Relaxed structures from a DFT study of a Ga dangling bond (backed by three N) near the interface of Al2O3 on Al0.25Ga0.75N(0001)

They can include metastable forms and reference structures, such as a clean host or a free molecule. Learned potentials proposed many of the starting structures, and made any amorphous part.

A reaction's end (Al71Ga56H6N75O80), relaxed in r2SCAN:
288
Lattice="11.4785 0 0 -0.4415 11.47 0 -0.3357 -0.4538 23.5157" pbc="T T T"
N 3.497 0.887 0.02
N 5.578 3.18 0.044
N 8.724 2.4 0.148
N 2.529 4.001 0.124
N 10.949 4.797 0.113
N 7.844 5.498 0.068
N 0.801 10.093 0.062
N 0.359 1.685 0.196
N 4.712 6.293 0.206
N 6.922 8.597 0.181
N 6.538 0.167 0.316
N 1.736 7.084 0.276
N 10.041 7.845 0.32
N 3.948 9.33 0.256
N 9.114 10.923 0.326
Al 5.177 1.461 0.729
Ga 2.185 2.18 0.723
Ga 10.476 3.008 0.744
Ga 7.351 3.722 0.684
Ga 4.323 4.467 0.766
Ga 1.22 5.257 0.802
Ga 9.571 6.002 0.805
Ga 6.54 6.767 0.777
Al 3.487 7.576 0.846
Ga 0.354 8.354 0.847
Ga 2.566 10.626 0.759
Ga 10.956 11.342 0.802
Al 8.285 0.722 0.877
Ga 8.668 9.093 0.895
Al 5.667 9.84 0.857
N 5.174 1.396 2.675
N 2.157 2.172 2.7
N 10.518 2.974 2.7
N 7.399 3.731 2.688
N 4.317 4.495 2.729
N 6.523 6.806 2.735
N 3.399 7.566 2.734
N 5.662 9.899 2.746
N 2.554 10.674 2.723
N 10.95 11.376 2.747
N 8.241 0.688 2.758
N 1.241 5.31 2.756
N 9.613 6.019 2.76
N 0.395 8.312 2.79
N 8.725 9.095 2.813
Al 6.505 0.189 3.34
Al 3.447 0.937 3.338
Ga 0.368 1.703 3.347
Ga 8.738 2.481 3.348
Ga 5.639 3.197 3.318
Ga 2.549 3.981 3.339
Ga 4.753 6.289 3.35
Ga 3.872 9.37 3.348
Ga 10.952 4.753 3.373
Ga 7.833 5.509 3.351
Al 1.684 7.051 3.372
Ga 10.07 7.812 3.377
Ga 6.952 8.586 3.403
Ga 0.81 10.12 3.393
Ga 9.165 10.896 3.388
N 6.527 0.186 5.244
N 3.415 0.903 5.26
N 0.321 1.729 5.307
N 8.791 2.484 5.309
N 5.648 3.217 5.28
N 2.548 3.984 5.294
N 10.934 4.716 5.333
N 7.816 5.556 5.306
N 4.8 6.323 5.31
N 1.671 7.046 5.272
N 10.04 7.847 5.329
N 3.848 9.397 5.304
N 0.833 10.134 5.341
N 9.178 10.846 5.343
N 6.991 8.573 5.357
Ga 8.292 0.689 5.921
Ga 5.186 1.433 5.911
Ga 2.105 2.199 5.941
Al 10.515 2.968 5.936
Ga 7.42 3.744 5.902
Ga 4.324 4.514 5.884
Ga 1.228 5.265 5.944
Ga 9.612 6.034 5.913
Al 6.535 6.816 5.904
Ga 3.434 7.591 5.914
Ga 0.352 8.336 5.933
Al 8.739 9.092 5.925
Ga 5.64 9.88 5.923
Al 2.557 10.639 5.927
Ga -0.083 -0.073 5.954
N 10.518 2.92 7.844
N 4.279 4.505 7.827
N 6.542 6.82 7.793
N 8.759 9.103 7.821
N 2.576 10.616 7.831
N -0.048 -0.04 7.913
N 8.302 0.721 7.883
N 5.182 1.447 7.874
N 2.071 2.236 7.923
N 7.446 3.717 7.852
N 1.264 5.24 7.919
N 9.629 6.023 7.857
N 3.442 7.639 7.869
N 0.355 8.328 7.884
N 5.597 9.895 7.882
Al 8.765 2.476 8.436
Ga 5.644 3.251 8.428
Ga 4.766 6.311 8.405
Ga 6.971 8.626 8.441
Ga 6.539 0.205 8.533
Ga 3.405 0.93 8.509
Al 0.339 1.7 8.538
Al 2.58 3.982 8.472
Ga 10.922 4.733 8.5
Ga 7.851 5.535 8.458
Ga 1.687 7.067 8.504
Ga 10.067 7.802 8.504
Al 3.865 9.39 8.479
Ga 0.813 10.107 8.537
Ga 9.206 10.889 8.488
N 8.802 2.53 10.301
N 4.774 6.293 10.323
N 5.62 3.289 10.369
N 2.662 3.995 10.381
N 7.824 5.553 10.407
N 6.941 8.704 10.381
N 3.864 9.428 10.386
N 9.229 10.872 10.426
N 6.535 0.225 10.535
N 3.382 0.9 10.49
N 0.312 1.693 10.489
N 10.901 4.721 10.47
N 1.701 7.051 10.479
N 10.072 7.77 10.453
N 0.855 10.062 10.503
Ga 7.427 3.735 10.915
Ga 1.251 5.222 10.895
Ga 6.511 6.866 10.95
Ga 5.136 1.538 10.992
Al 10.48 2.958 11.048
Al 4.39 4.577 10.966
Ga 3.5 7.597 10.984
Ga 8.755 9.108 10.994
Al 5.601 9.903 10.996
Ga 8.403 0.759 11.084
Ga 2.089 2.248 11.063
Ga 0.346 8.275 11.148
Al 2.55 10.611 11.122
Ga -0.064 -0.17 11.193
Ga 9.555 6.017 11.169
H 9.145 1.042 12.454
O 7.379 3.353 12.744
O 4.748 4.756 12.723
O 1.22 5.038 12.731
O 6.595 7.32 12.72
O 3.856 7.422 12.79
O 9.036 8.974 12.827
O 5.307 9.864 12.77
O 4.79 2.009 12.878
O 10.477 3.072 12.862
O 2.556 10.768 12.926
O 1.906 2.463 12.976
O 9.017 6.116 12.996
O -0.253 10.726 12.99
H 6.173 0.984 13.107
O 0.227 7.9 13.055
H 6.346 11.057 13.186
O 7.031 0.544 13.296
Al 5.719 3.438 13.61
Al 8.153 7.632 13.556
Al 8.847 2.8 13.724
Al 0.557 3.605 13.679
Al 5.304 8.193 13.723
Al 3.948 5.962 13.829
Al 0.838 6.405 13.797
Al 10.556 9.207 13.948
Al 4.044 10.604 13.905
Al 3.324 2.179 14.01
Al 1.529 -0.264 14.211
O -0.351 5.368 14.605
O 2.384 6.189 14.701
O 8.774 1.365 14.79
O 4.112 3.607 14.826
Al 9.331 5.691 14.789
O 6.941 8.521 14.758
O 5.336 0.289 14.93
O 5.106 6.692 14.914
O 4.189 9.176 14.892
O 0.377 0.845 15.045
O 2.959 0.753 15.029
O 9.021 3.947 15.019
O 9.583 7.597 14.988
O 6.631 2.88 15.06
O 0.742 9.689 15.148
O 9.459 10.179 15.13
Al 6.987 1.007 15.301
Al 10.153 0.429 15.352
O 0.882 3.366 15.415
O 7.519 5.818 15.508
Al 7.992 9.498 15.846
Al 6.499 7.182 16.022
Al 7.498 4.087 16.148
Al -0.125 4.726 16.335
Al 4.449 0.748 16.42
O 7.211 10.963 16.351
Al 2.32 6.344 16.47
Al 0.568 1.918 16.568
Al 4.344 3.878 16.581
Al 4.002 8.997 16.605
O 9.734 5.674 16.808
O 2.472 8.093 16.783
Al 0.973 9.141 16.796
O 10.385 1.159 16.918
O 0.714 6.11 16.943
Al 9.642 7.456 16.922
O 6.126 1.323 16.99
O 7.969 8.13 16.985
O 3.794 2.291 17.14
O 5.931 4.417 17.218
O 5.291 7.904 17.226
O 3.267 5.121 17.311
O 10.792 8.779 17.305
O 3.902 10.636 17.326
O -0.229 3.381 17.541
O 8.484 3.674 17.646
Al 7.141 0.282 17.875
Al 9.598 2.352 17.947
O 1.524 1.33 18.026
O 1.553 9.817 18.388
Al 9.072 5.22 18.543
O 8.456 1.084 18.634
Al 3.253 2.24 18.826
O 9.72 7.101 18.857
Al 5.889 4.532 19.037
Al 5.065 7.567 18.957
Al 10.272 9.203 18.988
Al 1.513 -0.081 19.132
O 5.892 10.701 19.061
O 2.09 3.594 19.222
O 8.673 10.009 19.186
Al 4.081 10.565 19.23
O -0.636 10.912 19.23
Al 0.26 3.346 19.336
Al 2.924 5.215 19.257
O 4.652 5.906 19.321
O 3.739 8.72 19.266
O 1.692 6.556 19.375
Al 9.826 0.381 19.547
O 3.407 0.53 19.488
O 10.52 2.064 19.501
O 4.781 3.189 19.532
O 10.638 4.828 19.487
Al 1.939 8.359 19.528
O 7.524 5.106 19.566
Al -0.183 6.557 19.678
Al 7.098 9.61 19.711
O 6.495 8.011 19.804
O 0.114 8.412 19.954
O 1.587 -0.34 21.038
O 6.702 1.986 21.224
O 0.535 3.511 21.224
O 3.037 5.034 21.184
O 3.988 10.523 21.197
O 9.273 0.517 21.281
O 2.043 8.59 21.348
O 3.399 2.206 21.435
Al 5.219 2.852 21.417
O 5.79 4.671 21.433
O 10.811 6.276 21.45
O 8.923 3.763 21.474
Al 7.584 5.041 21.507
O 7.225 9.677 21.486
Al 3.189 0.378 21.554
O 8.013 6.837 21.599
O 4.818 7.554 21.596
O 10.012 9.191 21.614
Al 0.468 9.518 21.627
Al 10.583 4.457 21.71
Al 6.621 7.992 21.747
Al 8.326 2.031 21.761
Al 2.227 3.552 21.756
Al 4.465 5.807 21.851
Al 3.666 8.916 21.906
Al 9.626 7.451 22.006
Al 8.738 10.391 22.022
H 0.02 1.209 22.689
H 6.229 -0.303 22.805
H 1.367 6.651 22.771

A reaction's end (Al71Ga56H6N75O80), relaxed in r2SCAN:
288
Lattice="11.4785 0 0 -0.4415 11.47 0 -0.3357 -0.4538 23.5157" pbc="T T T"
N 3.49 0.888 0.017
N 5.576 3.178 0.039
N 8.72 2.398 0.146
N 2.527 4.002 0.119
N 10.944 4.796 0.111
N 7.84 5.496 0.065
N 0.798 10.092 0.062
N 0.353 1.685 0.193
N 4.708 6.29 0.206
N 6.918 8.592 0.185
N 6.533 0.165 0.313
N 1.731 7.083 0.275
N 10.037 7.844 0.325
N 3.945 9.327 0.257
N 9.111 10.923 0.329
Al 5.173 1.461 0.725
Ga 2.178 2.182 0.717
Ga 10.47 3.008 0.744
Ga 7.346 3.721 0.681
Ga 4.319 4.464 0.764
Ga 1.215 5.255 0.798
Ga 9.566 6.001 0.805
Ga 6.536 6.763 0.778
Al 3.482 7.573 0.844
Ga 0.35 8.354 0.849
Ga 2.562 10.625 0.756
Ga 10.954 11.342 0.803
Al 8.28 0.721 0.876
Ga 8.664 9.094 0.896
Al 5.662 9.838 0.857
N 5.165 1.399 2.669
N 2.145 2.176 2.694
N 10.508 2.976 2.7
N 7.392 3.733 2.684
N 4.307 4.497 2.723
N 6.515 6.806 2.733
N 3.39 7.565 2.73
N 5.654 9.9 2.744
N 2.544 10.675 2.718
N 10.942 11.379 2.747
N 8.233 0.69 2.756
N 1.232 5.311 2.752
N 9.605 6.021 2.76
N 0.387 8.314 2.791
N 8.719 9.099 2.814
Al 6.496 0.192 3.336
Al 3.435 0.94 3.328
Ga 0.358 1.706 3.347
Ga 8.728 2.483 3.348
Ga 5.631 3.201 3.311
Ga 2.54 3.983 3.336
Ga 4.744 6.29 3.346
Ga 3.861 9.37 3.339
Ga 10.943 4.754 3.372
Ga 7.825 5.51 3.35
Al 1.675 7.051 3.369
Ga 10.062 7.815 3.377
Ga 6.946 8.587 3.399
Ga 0.801 10.123 3.392
Ga 9.156 10.9 3.388
N 6.515 0.193 5.239
N 3.396 0.909 5.245
N 0.305 1.733 5.308
N 8.776 2.49 5.311
N 5.635 3.228 5.269
N 2.535 3.987 5.291
N 10.921 4.719 5.332
N 7.805 5.56 5.304
N 4.788 6.327 5.304
N 1.658 7.047 5.267
N 10.028 7.854 5.329
N 3.832 9.398 5.29
N 0.819 10.14 5.34
N 9.164 10.854 5.345
N 6.985 8.575 5.35
Ga 8.279 0.696 5.922
Ga 5.164 1.447 5.889
Ga 2.091 2.203 5.937
Al 10.5 2.973 5.938
Ga 7.404 3.751 5.901
Ga 4.311 4.52 5.883
Ga 1.216 5.267 5.942
Ga 9.601 6.04 5.911
Al 6.523 6.821 5.899
Ga 3.422 7.593 5.909
Ga 0.342 8.337 5.928
Al 8.729 9.101 5.926
Ga 5.625 9.877 5.899
Al 2.547 10.646 5.915
Ga 11.382 -0.069 5.957
N 5.146 1.47 7.839
N 10.495 2.926 7.848
N 4.261 4.514 7.824
N 6.526 6.832 7.785
N 8.751 9.122 7.827
N 5.578 9.886 7.846
N 2.568 10.625 7.815
N -0.065 -0.035 7.923
N 8.279 0.732 7.896
N 2.048 2.242 7.916
N 7.425 3.73 7.852
N 1.247 5.243 7.917
N 9.616 6.035 7.853
N 3.426 7.64 7.862
N 0.346 8.33 7.877
Al 8.74 2.499 8.436
Ga 5.621 3.258 8.434
Ga 4.753 6.317 8.407
Ga 6.958 8.637 8.433
Ga 6.474 0.204 8.464
Ga 3.386 0.941 8.508
Al 0.323 1.709 8.541
Al 2.563 3.985 8.47
Ga 10.904 4.742 8.497
Ga 7.835 5.552 8.451
Ga 1.675 7.067 8.503
Ga 10.057 7.814 8.503
Al 3.852 9.393 8.463
Ga 0.813 10.107 8.519
Ga 9.192 10.902 8.498
N 8.758 2.543 10.321
N 4.765 6.3 10.327
N 6.436 0.218 10.426
N 5.591 3.296 10.37
N 2.638 3.994 10.377
N 7.813 5.585 10.39
N 6.938 8.726 10.368
N 3.86 9.433 10.362
N 3.361 0.91 10.479
N 0.288 1.699 10.495
N 10.871 4.724 10.465
N 1.693 7.046 10.479
N 10.063 7.797 10.45
N 0.865 10.056 10.477
N 9.198 10.928 10.486
Ga 8.242 0.762 10.861
Ga 7.378 3.789 10.935
Ga 1.228 5.216 10.889
Ga 5.115 1.542 11.034
Al 4.359 4.584 10.976
Ga 6.501 6.891 10.951
Ga 3.494 7.617 10.969
Ga 8.742 9.125 11.011
Al 5.594 9.924 10.983
Ga 2.074 2.248 11.073
Al 10.443 2.966 11.057
Al 2.562 10.616 11.111
Ga -0.027 -0.179 11.166
Ga 9.54 6.036 11.159
Ga 0.344 8.275 11.153
O 7.989 1.184 12.657
O 4.657 4.785 12.738
O 1.16 4.979 12.713
O 6.61 7.364 12.718
O 5.383 9.939 12.734
O 7.27 3.636 12.772
O 3.88 7.522 12.773
O 9.068 8.997 12.837
O 4.728 2.039 12.85
O 10.36 3.013 12.862
O 2.635 10.788 12.905
O 1.85 2.417 12.989
O 9.026 6.148 12.984
O 0.231 7.842 13.042
O -0.114 10.597 12.955
H 10.475 0.255 13.237
H 8.091 0.399 13.204
H 10.025 0.851 13.209
Al 5.657 3.439 13.617
Al 8.169 7.66 13.558
Al 8.599 2.756 13.729
Al 0.461 3.567 13.672
Al 5.341 8.306 13.697
Al 3.971 6.071 13.789
Al 0.831 6.351 13.783
Al 4.199 10.753 13.839
Al 3.305 2.171 13.986
Al 10.601 9.14 13.98
Al 1.183 11.112 14.202
O -0.364 5.309 14.585
O 2.401 6.183 14.65
Al 9.328 5.663 14.749
O 4.137 3.543 14.842
O 6.983 8.561 14.761
O 5.558 0.399 14.857
O 8.698 1.321 14.93
O 5.107 6.781 14.905
O 4.261 9.314 14.864
O 3.112 0.682 14.998
O 6.682 2.891 15.05
O 8.997 3.926 14.995
O 9.638 7.588 14.978
O 0.479 0.749 15.094
O 0.773 9.606 15.135
O 9.477 10.184 15.141
Al 10.198 0.433 15.348
O 0.855 3.324 15.4
Al 7.023 1.098 15.533
O 7.531 5.844 15.5
Al 8.003 9.535 15.884
Al 6.522 7.22 16.005
Al 7.519 4.122 16.147
Al -0.115 4.722 16.329
Al 4.501 0.748 16.374
Al 2.356 6.35 16.421
O 7.208 10.949 16.483
Al 0.602 1.905 16.577
Al 4.346 3.863 16.58
Al 4.047 9.027 16.555
O 2.536 8.092 16.748
O 9.749 5.661 16.806
Al 1.005 9.094 16.792
O 10.417 1.193 16.9
O 0.731 6.144 16.853
Al 9.671 7.446 16.897
O 8.005 8.13 16.979
O 6.131 1.345 17.101
O 3.802 2.27 17.126
O 5.938 4.411 17.205
O 5.324 7.941 17.22
O 3.264 5.112 17.288
O 10.817 8.766 17.304
O 3.952 10.651 17.312
O -0.191 3.397 17.556
O 8.5 3.675 17.645
Al 7.147 0.282 17.985
O 1.552 1.324 18.034
Al 9.629 2.364 17.952
O 1.577 9.797 18.378
Al 9.081 5.225 18.544
O 8.489 1.104 18.662
Al 3.256 2.221 18.811
O 9.732 7.098 18.854
Al 5.072 7.571 18.94
Al 5.893 4.531 19.027
Al 10.278 9.195 18.976
Al 1.529 -0.098 19.125
O 5.894 10.695 19.134
O 2.106 3.591 19.219
Al 2.929 5.214 19.242
O 8.683 10.008 19.2
Al 4.084 10.555 19.234
O -0.624 10.906 19.206
Al 0.279 3.357 19.345
O 4.654 5.906 19.293
O 3.747 8.714 19.277
O 1.684 6.551 19.351
O 3.415 0.517 19.491
O 10.559 2.06 19.503
O 4.787 3.186 19.52
O 10.64 4.83 19.499
Al 1.948 8.351 19.534
Al 9.855 0.384 19.562
O 7.528 5.104 19.56
Al -0.185 6.562 19.693
Al 7.114 9.584 19.725
O 6.499 7.993 19.806
O 0.119 8.415 19.957
O 1.589 -0.353 21.031
O 6.705 1.982 21.215
O 0.544 3.523 21.226
O 3.041 5.04 21.174
O 3.982 10.517 21.208
O 9.287 0.516 21.289
O 3.403 2.204 21.43
Al 5.221 2.849 21.405
O 5.789 4.67 21.424
O 2.044 8.572 21.353
O 8.924 3.759 21.47
Al 7.584 5.037 21.503
O 10.814 6.28 21.458
O 7.238 9.659 21.496
Al 3.188 0.373 21.553
O 8.016 6.831 21.601
O 4.821 7.548 21.6
O 10.018 9.188 21.62
Al 0.469 9.509 21.629
Al 10.584 4.457 21.708
Al 8.326 2.028 21.761
Al 2.236 3.555 21.751
Al 6.621 7.98 21.755
Al 4.466 5.804 21.855
Al 3.667 8.909 21.908
Al 9.624 7.451 22.013
Al 8.744 10.387 22.026
H 0.011 1.208 22.687
H 6.224 -0.306 22.803
H 1.361 6.652 22.77

A reaction's end (Al71Ga56H6N75O80), relaxed in r2SCAN:
288
Lattice="11.4785 0 0 -0.4415 11.47 0 -0.3357 -0.4538 23.5157" pbc="T T T"
N 3.491 0.889 0.019
N 5.577 3.181 0.042
N 2.528 4.003 0.125
N 10.947 4.799 0.114
N 7.842 5.499 0.067
N 0.801 10.095 0.063
N 0.354 1.687 0.198
N 8.72 2.401 0.15
N 4.709 6.294 0.205
N 6.919 8.596 0.186
N 6.534 0.167 0.317
N 1.732 7.085 0.278
N 10.039 7.848 0.322
N 3.945 9.331 0.256
N 9.113 10.924 0.332
Al 5.174 1.463 0.73
Ga 2.18 2.182 0.726
Ga 10.472 3.01 0.749
Ga 7.347 3.724 0.688
Ga 4.322 4.467 0.768
Ga 1.217 5.258 0.804
Ga 9.568 6.004 0.809
Ga 6.537 6.767 0.782
Al 3.484 7.576 0.847
Ga 2.564 10.628 0.763
Ga 10.955 11.344 0.808
Al 8.281 0.723 0.881
Ga 0.351 8.357 0.852
Ga 8.664 9.094 0.901
Al 5.663 9.84 0.862
N 5.166 1.398 2.674
N 2.149 2.174 2.701
N 10.51 2.976 2.703
N 7.392 3.733 2.689
N 4.31 4.496 2.728
N 6.516 6.808 2.738
N 3.392 7.567 2.735
N 5.655 9.9 2.749
N 2.547 10.675 2.725
N 8.234 0.689 2.76
N 1.234 5.311 2.757
N 9.606 6.022 2.763
N 0.387 8.314 2.794
N 8.718 9.097 2.818
N 10.943 11.377 2.751
Al 6.497 0.191 3.343
Al 3.439 0.939 3.34
Ga 5.632 3.198 3.32
Ga 2.542 3.982 3.342
Ga 0.36 1.704 3.353
Ga 8.729 2.482 3.354
Ga 10.944 4.754 3.376
Ga 7.826 5.51 3.356
Ga 4.747 6.29 3.352
Al 1.676 7.052 3.374
Ga 10.062 7.814 3.384
Ga 6.945 8.588 3.411
Ga 3.865 9.372 3.352
Ga 0.802 10.123 3.398
Ga 9.157 10.898 3.394
N 6.516 0.189 5.245
N 3.403 0.905 5.259
N 0.309 1.729 5.311
N 8.779 2.486 5.313
N 5.636 3.219 5.279
N 2.538 3.984 5.296
N 10.922 4.717 5.336
N 7.804 5.558 5.308
N 4.79 6.323 5.31
N 1.659 7.046 5.272
N 10.026 7.85 5.337
N 3.837 9.399 5.306
N 0.819 10.137 5.345
N 9.165 10.848 5.348
N 6.981 8.576 5.365
Ga 8.279 0.69 5.93
Ga 5.174 1.436 5.913
Ga 2.094 2.199 5.945
Al 10.503 2.969 5.941
Ga 7.407 3.746 5.908
Ga 4.314 4.514 5.888
Ga 1.218 5.264 5.946
Ga 9.599 6.034 5.918
Al 6.524 6.817 5.91
Ga 3.424 7.59 5.913
Ga 0.341 8.336 5.934
Al 8.728 9.099 5.939
Ga 5.628 9.885 5.929
Al 2.545 10.643 5.928
Ga 11.38 -0.072 5.964
N 10.504 2.92 7.847
N 4.265 4.506 7.83
N 6.526 6.823 7.798
N 8.745 9.115 7.84
N 2.559 10.619 7.829
N -0.07 -0.04 7.925
N 8.283 0.724 7.889
N 5.164 1.451 7.869
N 2.057 2.235 7.925
N 7.427 3.72 7.854
N 1.251 5.238 7.92
N 9.612 6.023 7.861
N 3.429 7.636 7.865
N 0.342 8.327 7.883
N 5.582 9.902 7.887
Al 8.746 2.478 8.445
Ga 5.626 3.249 8.439
Ga 4.751 6.31 8.411
Ga 6.952 8.63 8.446
Ga 6.518 0.219 8.544
Ga 3.394 0.932 8.517
Al 0.326 1.701 8.543
Al 2.569 3.979 8.476
Ga 10.907 4.732 8.501
Ga 7.833 5.535 8.466
Ga 1.675 7.065 8.5
Ga 10.053 7.803 8.501
Al 3.847 9.389 8.47
Ga 0.797 10.107 8.534
Ga 9.182 10.907 8.521
N 8.779 2.525 10.298
N 4.755 6.29 10.331
N 5.599 3.282 10.375
N 2.65 3.988 10.385
N 7.801 5.555 10.416
N 6.919 8.708 10.386
N 3.838 9.42 10.366
N 6.494 0.237 10.54
N 3.369 0.896 10.492
N 0.299 1.689 10.494
N 10.887 4.718 10.47
N 1.685 7.046 10.471
N 10.056 7.767 10.451
N 0.834 10.056 10.499
N 9.2 10.89 10.478
Ga 7.407 3.724 10.912
Ga 1.239 5.216 10.888
Ga 5.122 1.532 11.044
Al 10.457 2.95 11.043
Al 4.38 4.571 10.979
Ga 6.487 6.87 10.961
Ga 3.48 7.597 10.983
Ga 8.738 9.097 10.98
Al 5.567 9.916 10.985
Ga 2.079 2.239 11.067
Ga 0.333 8.268 11.139
Al 2.534 10.604 11.107
Ga -0.071 -0.173 11.192
Ga 8.332 0.722 11.166
Ga 9.538 6.011 11.161
H 9.03 1.353 12.462
O 7.343 3.348 12.747
O 4.758 4.754 12.734
O 1.246 5.033 12.725
O 6.556 7.353 12.732
O 5.186 9.865 12.735
O 3.817 7.418 12.795
O 9.049 8.924 12.833
O 4.744 2.014 12.873
O 10.496 3.095 12.858
O 2.519 10.761 12.902
O 1.888 2.44 12.992
O 8.999 6.107 12.993
O 0.231 7.878 13.044
O -0.291 10.707 12.997
O 7.422 10.951 12.977
H 8.136 10.289 13.124
H 6.562 10.469 13.06
Al 5.712 3.389 13.612
Al 8.119 7.6 13.573
Al 8.839 2.783 13.666
Al 0.562 3.616 13.673
Al 5.232 8.241 13.72
Al 3.959 5.959 13.826
Al 0.862 6.396 13.789
Al 4.049 10.75 13.901
Al 3.325 2.179 13.993
Al 10.572 9.146 13.976
Al 1.1 11.134 14.165
O -0.334 5.352 14.591
O 8.727 1.327 14.732
O 2.394 6.171 14.704
O 5.573 0.346 14.834
O 4.103 3.6 14.826
Al 9.35 5.675 14.766
O 6.94 8.555 14.762
O 5.08 6.744 14.923
O 4.179 9.282 14.89
O 3.15 0.645 14.957
O 9.011 3.932 14.985
O 9.618 7.59 14.982
O 0.45 0.792 15.071
O 6.625 2.902 15.1
O 0.738 9.632 15.123
O 9.461 10.175 15.118
Al 10.173 0.428 15.306
Al 7.064 1.077 15.434
O 0.884 3.352 15.41
O 7.526 5.849 15.472
Al 7.99 9.523 15.866
Al 6.499 7.207 16.01
Al 7.513 4.121 16.134
Al -0.109 4.731 16.332
Al 4.554 0.745 16.369
O 7.279 10.992 16.441
Al 2.339 6.343 16.466
Al 0.571 1.923 16.563
Al 4.364 3.876 16.572
Al 4.015 9.02 16.59
O 10.36 1.222 16.846
O 9.74 5.666 16.789
O 2.497 8.093 16.773
Al 0.983 9.118 16.784
O 0.723 6.128 16.924
Al 9.654 7.451 16.906
O 6.17 1.335 17.049
O 7.984 8.131 16.976
O 3.83 2.267 17.102
O 5.942 4.447 17.211
O 5.306 7.933 17.224
O 3.273 5.108 17.308
O 10.798 8.78 17.296
O 3.959 10.659 17.313
O -0.207 3.395 17.546
O 8.494 3.684 17.636
Al 7.175 0.288 17.95
O 1.543 1.325 17.996
Al 9.62 2.372 17.952
O 1.567 9.814 18.367
Al 9.078 5.228 18.541
O 8.49 1.114 18.672
Al 3.26 2.229 18.783
O 9.727 7.094 18.841
Al 5.894 4.544 19.033
Al 5.07 7.578 18.951
Al 10.281 9.212 18.972
Al 1.529 -0.081 19.112
O 5.907 10.708 19.105
O 2.104 3.586 19.208
O 8.683 10.016 19.198
Al 4.093 10.574 19.231
O -0.625 10.922 19.195
Al 0.279 3.364 19.339
Al 2.935 5.21 19.253
O 4.656 5.916 19.312
O 3.746 8.732 19.262
O 1.698 6.555 19.368
O 3.409 0.531 19.477
O 10.566 2.061 19.491
O 4.784 3.193 19.512
O 10.642 4.832 19.486
Al 1.946 8.361 19.523
Al 9.854 0.393 19.569
O 7.532 5.108 19.564
Al -0.18 6.563 19.677
Al 7.113 9.6 19.726
O 6.5 8.008 19.807
O 0.117 8.418 19.941
O 1.587 -0.34 21.025
O 6.705 1.987 21.216
O 0.546 3.529 21.222
O 3.045 5.032 21.178
O 3.984 10.529 21.199
O 9.292 0.523 21.294
O 2.044 8.59 21.343
O 3.407 2.206 21.436
Al 5.22 2.852 21.409
O 5.791 4.673 21.423
O 10.812 6.282 21.447
O 8.928 3.762 21.471
Al 7.586 5.042 21.507
O 7.238 9.671 21.497
Al 3.186 0.381 21.555
O 8.016 6.838 21.6
O 4.818 7.557 21.596
O 10.022 9.195 21.616
Al 0.472 9.52 21.629
Al 10.587 4.462 21.713
Al 8.325 2.033 21.767
Al 2.236 3.552 21.76
Al 6.622 7.989 21.757
Al 4.468 5.809 21.852
Al 3.665 8.92 21.908
Al 9.627 7.455 22.01
Al 8.747 10.392 22.031
H 0.014 1.21 22.692
H 6.226 -0.303 22.807
H 1.362 6.653 22.772
